Relaxed structures: Cu5Sn4 with Ag on 2 of 15 Cu sites

The cell and atoms relaxed within their starting symmetry. The learned potential PET-MAD chose the sites of any additives.

The crystal (Ag2Cu13Sn12), relaxed in r2SCAN:
27
Lattice="7.3738 -0.0517 -0.0097 -3.7318 6.4491 0.0074 -0.0125 -0.0942 10.3306" pbc="T T T"
Cu 2.366 -0.008 0.01
Sn 5.012 0.087 0.04
Sn 1.009 2.236 0.255
Cu 3.531 2.091 1.31
Cu 3.653 6.286 1.313
Cu -0.349 4.344 1.351
Sn 6.032 1.862 2.571
Cu 4.704 4.166 2.596
Sn 2.091 4.264 2.567
Sn 2.418 0.061 2.757
Cu -0.298 4.21 3.795
Cu 3.567 2.164 3.874
Cu 3.536 6.26 3.869
Sn 1.081 2.054 4.923
Sn 4.828 0.031 5.097
Sn 4.618 4.202 5.317
Cu 7.253 -0.002 6.417
Cu 3.418 2.081 6.43
Ag -0.11 4.161 6.352
Sn -1.372 6.328 7.563
Sn 5.749 1.846 7.765
Cu 1.033 2.101 7.759
Sn 2.491 4.335 7.759
Cu 3.366 1.962 9.043
Cu 0.003 0.008 9.051
Ag -0.165 4.215 9.088
Sn 4.554 4.034 10.191
